Relaxed structures: In0.4375Ga0.5625Sb/In0.3125Al0.25Ga0.4375Sb on In0.375Al0.625Sb(001)

Each layer is strained to the substrate's lattice, and an alloy is one quasirandom cell.

Bulk In0.3125Al0.25Ga0.4375Sb, strained in its (001) plane (4 Al, 7 Ga, 5 In and 16 Sb atoms), relaxed in r2SCAN+rVV10:
32
Lattice="8.9095 0 0 0 8.9095 0 0 0 12.4136" pbc="T T T"
In 4.48 4.466 0.709
Al 8.887 4.468 0.71
Ga 4.479 8.886 0.694
Ga 8.891 8.888 0.702
Sb 2.133 4.452 2.23
Sb 6.684 8.823 2.243
Sb 2.232 8.905 2.154
Sb 6.779 4.549 2.321
In 2.19 2.209 3.877
In 6.716 2.216 3.877
In 2.198 6.695 3.879
Ga 6.718 6.698 3.875
Sb 4.549 6.604 5.418
Sb 4.453 2.316 5.509
Sb 8.82 6.705 5.525
Sb 8.907 2.206 5.618
In 4.466 8.89 7.042
Al 4.473 4.482 7.051
Al 8.893 4.476 7.061
Ga 8.886 8.886 7.06
Sb 6.772 0 8.631
Sb 2.229 4.481 8.566
Sb 6.683 4.457 8.596
Sb 2.128 8.892 8.601
Al 2.197 2.225 10.088
Ga 6.711 2.222 10.094
Ga 2.197 6.692 10.086
Ga 6.712 6.688 10.09
Sb 4.475 2.135 11.544
Sb 4.456 6.764 11.516
Sb 8.887 2.227 11.639
Sb 8.908 6.677 11.609

A superlattice of the two layers (5 Al, 24 Ga, 19 In and 48 Sb atoms), relaxed in r2SCAN:
96
Lattice="8.9095 0 0 0 8.9095 0 0 0 37.4591" pbc="T T T"
Ga 4.497 4.491 0.815
In 8.873 4.501 0.845
Ga 4.499 8.874 0.879
In 8.873 8.867 0.91
Sb 2.338 4.56 2.349
Sb 2.328 8.801 2.412
Sb 6.587 -0.001 2.529
Sb 6.575 4.458 2.464
In 2.275 2.248 3.955
Ga 6.618 2.253 3.979
Ga 2.291 6.656 3.96
Ga 6.632 6.659 3.974
Sb 0.007 6.6 5.377
Sb 8.806 2.317 5.474
Sb 4.46 6.676 5.516
Sb 4.545 2.229 5.613
Ga 4.482 4.485 7.031
Ga 8.873 4.492 7.002
Ga 4.489 8.876 7.033
In 8.877 8.88 7.029
Sb 2.232 4.458 8.445
Sb 2.334 0.003 8.544
Sb 6.665 4.552 8.551
Sb 6.576 8.811 8.65
In 2.303 2.263 10.184
In 6.624 2.257 10.187
In 2.286 6.652 10.183
Ga 6.613 6.651 10.178
Sb 8.803 6.663 11.644
Sb 0.01 2.246 11.759
Sb 4.554 6.653 11.869
Sb 4.463 2.253 11.98
In 8.877 8.871 13.336
Ga 4.491 4.487 13.448
In 8.876 4.494 13.404
Ga 4.492 8.876 13.388
Sb 2.302 8.811 14.884
Sb 6.614 0 14.986
Sb 2.31 4.557 14.958
Sb 6.602 4.454 15.061
In 2.242 2.2 16.504
Ga 6.655 2.196 16.508
Ga 2.251 6.716 16.489
Ga 6.659 6.712 16.496
Sb 8.908 6.707 17.963
Sb 4.456 6.768 17.987
Sb 4.554 2.133 18.097
Sb 8.8 2.205 18.075
Al 8.868 4.492 19.499
Ga 8.875 8.873 19.543
In 4.492 4.488 19.611
Ga 4.492 8.868 19.598
Sb 2.216 8.905 21
Sb 2.101 4.454 21.051
Sb 6.698 8.8 21.123
Sb 6.808 4.57 21.179
In 2.177 2.215 22.71
In 6.728 2.22 22.714
In 2.186 6.69 22.715
Ga 6.73 6.694 22.756
Sb 4.451 2.32 24.332
Sb 4.539 6.599 24.26
Sb 8.832 6.7 24.386
Sb 8.908 2.206 24.462
Al 4.469 4.477 25.887
Al 8.898 4.47 25.902
In 4.462 8.894 25.876
Ga 8.89 8.888 25.901
Sb 2.227 4.477 27.4
Sb 6.685 4.455 27.422
Sb 2.124 8.895 27.443
Sb 6.775 0 27.465
Al 2.188 2.23 28.921
Ga 6.719 2.227 28.921
Ga 2.19 6.687 28.916
Ga 6.719 6.683 28.918
Sb 4.472 2.136 30.345
Sb 4.455 6.759 30.323
Sb 8.887 2.239 30.486
Sb 8.908 6.665 30.46
In 4.474 4.46 31.919
Ga 4.476 8.888 31.893
Al 8.889 4.466 32.007
Ga 8.892 8.891 31.95
Sb 6.656 8.831 33.448
Sb 2.256 8.906 33.371
Sb 2.174 4.449 33.499
Sb 6.73 4.536 33.572
In 2.27 2.184 35.123
In 6.653 2.193 35.12
In 2.264 6.717 35.118
Ga 6.651 6.718 35.077
Sb 8.799 6.717 36.604
Sb 0.006 2.2 36.737
Sb 4.569 6.704 36.749
Sb 4.464 2.207 36.874
